Relaxed structures from a DFT study of these cases:
- the reaction RuO4 → RuO3* + O* at a full inhibitor layer of acetylacetone (enol) (bound by Hacac → C5H7O2* + ½ H2; 2.5 per nm²), less one molecule per cell, on bare Ru(0001)
- RuO4 adsorbed on a full inhibitor layer of acetylacetone (enol) (bound by Hacac → C5H7O2* + ½ H2; 2.5 per nm²), less one molecule per cell, on bare Ru(0001)
- RuO4 adsorbed on a full inhibitor layer of acetylacetone (enol) (bound by Hacac → C5H7O2* + ½ H2; 2.5 per nm²) on bare Ru(0001)
- the reaction RuO4 → RuO3* + O* at a full inhibitor layer of acetylacetone (enol) (bound by Hacac → C5H7O2* + ½ H2; 2.5 per nm²) on bare Ru(0001)

They can include metastable forms and reference structures, such as a clean host or a free molecule. Learned potentials proposed many of the starting structures, and made any amorphous part.

A slab (C15H21O10Ru101), relaxed in r2SCAN+rVV10 with the first 50 atoms held:
147
Lattice="13.485 0 0 -6.7425 11.6784 0 0 0 22.5" pbc="T T F"
Ru 0 1.557 6
Ru 2.697 1.557 6
Ru 5.394 1.557 6
Ru 8.091 1.557 6
Ru 10.788 1.557 6
Ru -1.349 3.893 6
Ru 1.348 3.893 6
Ru 4.045 3.893 6
Ru 6.742 3.893 6
Ru 9.439 3.893 6
Ru -2.697 6.229 6
Ru 0 6.229 6
Ru 2.697 6.229 6
Ru 5.394 6.229 6
Ru 8.091 6.229 6
Ru -4.046 8.564 6
Ru -1.349 8.564 6
Ru 1.348 8.564 6
Ru 4.045 8.564 6
Ru 6.742 8.564 6
Ru -5.394 10.9 6
Ru -2.697 10.9 6
Ru 0 10.9 6
Ru 2.697 10.9 6
Ru 5.394 10.9 6
Ru 1.348 0.779 8.126
Ru 4.045 0.779 8.126
Ru 6.742 0.779 8.126
Ru 9.439 0.779 8.126
Ru 12.136 0.779 8.126
Ru 0 3.114 8.126
Ru 2.697 3.114 8.126
Ru 5.394 3.114 8.126
Ru 8.091 3.114 8.126
Ru 10.788 3.114 8.126
Ru -1.349 5.45 8.126
Ru 1.348 5.45 8.126
Ru 4.045 5.45 8.126
Ru 6.742 5.45 8.126
Ru 9.439 5.45 8.126
Ru -2.697 7.786 8.126
Ru 0 7.786 8.126
Ru 2.697 7.786 8.126
Ru 5.394 7.786 8.126
Ru 8.091 7.786 8.126
Ru -4.046 10.121 8.126
Ru -1.349 10.121 8.126
Ru 1.348 10.121 8.126
Ru 4.045 10.121 8.126
Ru 6.742 10.121 8.126
Ru -0.002 1.557 10.248
Ru 2.67 1.56 10.236
Ru 5.402 1.564 10.232
Ru 4.042 3.907 10.238
Ru 2.707 6.227 10.248
Ru 5.397 6.227 10.241
Ru -2.708 10.89 10.207
Ru 0.008 10.905 10.246
Ru 2.709 10.904 10.23
Ru 8.111 1.556 10.254
Ru 10.787 1.553 10.253
Ru -1.345 3.899 10.257
Ru 1.351 3.898 10.251
Ru 6.746 3.893 10.268
Ru 9.441 3.901 10.258
Ru -2.703 6.226 10.254
Ru 0.003 6.227 10.262
Ru 8.09 6.24 10.273
Ru -4.055 8.556 10.263
Ru -1.347 8.566 10.257
Ru 1.35 8.572 10.252
Ru 4.045 8.558 10.275
Ru 6.743 8.568 10.278
Ru -5.399 10.906 10.253
Ru 5.388 10.907 10.253
Ru 4.05 0.827 12.289
Ru 6.744 0.779 12.281
Ru 12.157 0.755 12.292
Ru -0.003 3.111 12.281
Ru 2.724 3.079 12.281
Ru 5.36 3.077 12.279
Ru 8.099 3.114 12.314
Ru 10.835 3.107 12.281
Ru -1.331 5.44 12.278
Ru 6.741 5.427 12.287
Ru 9.468 5.438 12.344
Ru -2.67 7.785 12.317
Ru -0.015 7.802 12.265
Ru 2.674 7.806 12.308
Ru 5.388 7.792 12.33
Ru -4.039 10.149 12.282
Ru -1.379 10.15 12.273
Ru 1.307 10.102 12.326
Ru 4.078 10.133 12.291
Ru 6.707 10.142 12.293
Ru 1.302 0.774 12.432
Ru 4.075 5.406 12.421
Ru 1.304 5.459 12.352
Ru 8.085 7.835 12.365
Ru 9.503 0.806 12.462
O -2.747 11.035 13.738
O 3.95 2.248 13.865
O 1.602 0.779 14.328
O 6.783 0.66 14.377
C 4.831 5.838 14.423
O 2.574 7.544 14.404
O -2.797 7.746 14.44
C 1.066 11.488 14.449
C 9.399 1.762 14.458
O 8.292 2.651 14.499
H 6.898 5.081 14.453
C 3.496 5.354 14.522
C 9.719 5.575 14.501
C 1.017 5.723 14.541
C 2.343 6.229 14.453
C -3.895 6.999 14.468
O 5.056 7.239 14.517
C 0.847 10.083 14.483
C 9.143 0.364 14.569
H 7.495 2.023 14.576
H 11.02 3.221 14.585
H 4.112 7.612 14.594
C 8.316 7.687 14.638
H -0.168 9.785 14.745
H -2.772 5.27 14.821
H 0.256 6.446 14.829
H 7.428 7.098 14.819
H 3.345 4.342 14.884
H 1.623 9.466 14.923
Ru 3.34 0.749 15.04
H 0.895 4.735 14.972
C 5.95 5.045 15.027
H 8.922 5.011 14.975
H 3.169 11.406 14.995
C 10.607 2.352 15.12
H 5.669 3.994 15.1
H -3.335 9.053 15.121
H 11.402 1.61 15.189
C 8.288 8.967 15.222
H 7.035 10.66 15.268
H 6.166 9.093 15.391
O -4.097 9.61 15.503
C 7.055 9.645 15.679
H 6.184 5.433 16.027
H 10.336 2.703 16.123
O 3.623 0.77 16.68
H 7.102 9.746 16.768

A slab (C15H21O10Ru101), relaxed in r2SCAN+rVV10 with the first 50 atoms held:
147
Lattice="13.485 0 0 -6.7425 11.6784 0 0 0 22.5" pbc="T T F"
Ru 0 1.557 6
Ru 2.697 1.557 6
Ru 5.394 1.557 6
Ru 8.091 1.557 6
Ru 10.788 1.557 6
Ru -1.349 3.893 6
Ru 1.348 3.893 6
Ru 4.045 3.893 6
Ru 6.742 3.893 6
Ru 9.439 3.893 6
Ru -2.697 6.229 6
Ru 0 6.229 6
Ru 2.697 6.229 6
Ru 5.394 6.229 6
Ru 8.091 6.229 6
Ru -4.046 8.564 6
Ru -1.349 8.564 6
Ru 1.348 8.564 6
Ru 4.045 8.564 6
Ru 6.742 8.564 6
Ru -5.394 10.9 6
Ru -2.697 10.9 6
Ru 0 10.9 6
Ru 2.697 10.9 6
Ru 5.394 10.9 6
Ru 1.348 0.779 8.126
Ru 4.045 0.779 8.126
Ru 6.742 0.779 8.126
Ru 9.439 0.779 8.126
Ru 12.136 0.779 8.126
Ru 0 3.114 8.126
Ru 2.697 3.114 8.126
Ru 5.394 3.114 8.126
Ru 8.091 3.114 8.126
Ru 10.788 3.114 8.126
Ru -1.349 5.45 8.126
Ru 1.348 5.45 8.126
Ru 4.045 5.45 8.126
Ru 6.742 5.45 8.126
Ru 9.439 5.45 8.126
Ru -2.697 7.786 8.126
Ru 0 7.786 8.126
Ru 2.697 7.786 8.126
Ru 5.394 7.786 8.126
Ru 8.091 7.786 8.126
Ru -4.046 10.121 8.126
Ru -1.349 10.121 8.126
Ru 1.348 10.121 8.126
Ru 4.045 10.121 8.126
Ru 6.742 10.121 8.126
Ru -0.008 1.555 10.214
Ru 5.394 1.573 10.228
Ru 1.34 3.885 10.238
Ru 9.432 3.899 10.249
Ru -2.711 6.226 10.238
Ru 5.401 6.23 10.235
Ru 1.344 8.577 10.241
Ru -2.707 10.881 10.223
Ru 0.011 10.915 10.235
Ru 2.712 10.902 10.219
Ru 10.787 1.542 10.254
Ru 2.687 1.562 10.264
Ru 8.101 1.555 10.254
Ru -1.333 3.888 10.269
Ru 4.036 3.909 10.269
Ru 6.744 3.892 10.258
Ru 0.014 6.216 10.264
Ru 2.689 6.208 10.268
Ru 8.088 6.235 10.257
Ru -4.047 8.548 10.253
Ru -1.342 8.558 10.253
Ru 4.052 8.563 10.257
Ru 6.752 8.561 10.267
Ru -5.39 10.916 10.268
Ru 5.384 10.909 10.26
Ru 4.082 0.699 12.282
Ru 12.115 0.735 12.338
Ru 6.697 0.79 12.281
Ru 5.319 3.098 12.325
Ru 8.086 3.111 12.308
Ru 10.798 3.119 12.272
Ru -1.369 5.433 12.269
Ru 6.733 5.42 12.284
Ru 9.471 5.421 12.342
Ru -2.648 7.76 12.286
Ru 0.006 7.757 12.273
Ru 5.398 7.788 12.306
Ru 2.697 7.855 12.281
Ru -4.028 10.123 12.3
Ru -1.342 10.133 12.258
Ru 1.289 10.119 12.306
Ru 6.715 10.117 12.303
Ru 4.078 10.153 12.277
Ru 1.39 0.726 12.399
Ru -0.039 3.119 12.393
Ru 2.76 3.137 12.42
Ru 8.078 7.794 12.381
Ru 9.487 0.794 12.455
Ru 1.298 5.525 12.468
Ru 4.108 5.486 12.456
O -0.061 1.477 13.591
O 1.329 3.879 13.594
O 4.066 2.895 14.01
Ru 3.083 1.297 14.347
O 6.736 0.738 14.381
C -3.858 6.923 14.449
O -2.749 7.666 14.403
O 2.774 7.937 14.401
C 0.673 10.137 14.417
H 6.769 10.622 14.381
C 0.982 11.531 14.43
C 9.377 1.743 14.456
O 8.295 2.661 14.488
H 11.061 3.137 14.536
C 9.753 5.505 14.511
C 4.811 5.992 14.484
C 0.976 6.393 14.471
C 2.386 6.668 14.461
O 5.163 7.369 14.483
H -3.31 9.012 14.529
C 8.262 9.008 14.494
O -4.054 9.729 14.454
C 9.081 0.351 14.563
H 7.476 2.055 14.571
H 6.8 5.11 14.599
C 3.43 5.664 14.562
H 0.363 7.285 14.643
C 8.348 7.6 14.56
H 4.251 7.834 14.563
H -0.374 9.93 14.665
H -2.745 5.189 14.841
H 3.161 4.683 14.928
H 1.383 9.459 14.878
H 8.94 4.947 14.964
H 0.623 5.521 15.012
H 7.51 7.065 14.979
C 7.123 9.797 15.041
H 3.081 11.365 14.991
C 10.604 2.307 15.102
H 11.373 1.542 15.202
C 5.85 5.151 15.16
H 5.494 4.128 15.263
H 6.286 9.156 15.297
O 2.843 0.462 15.788
H 7.491 10.342 15.918
H 10.344 2.714 16.086
H 6.075 5.568 16.149
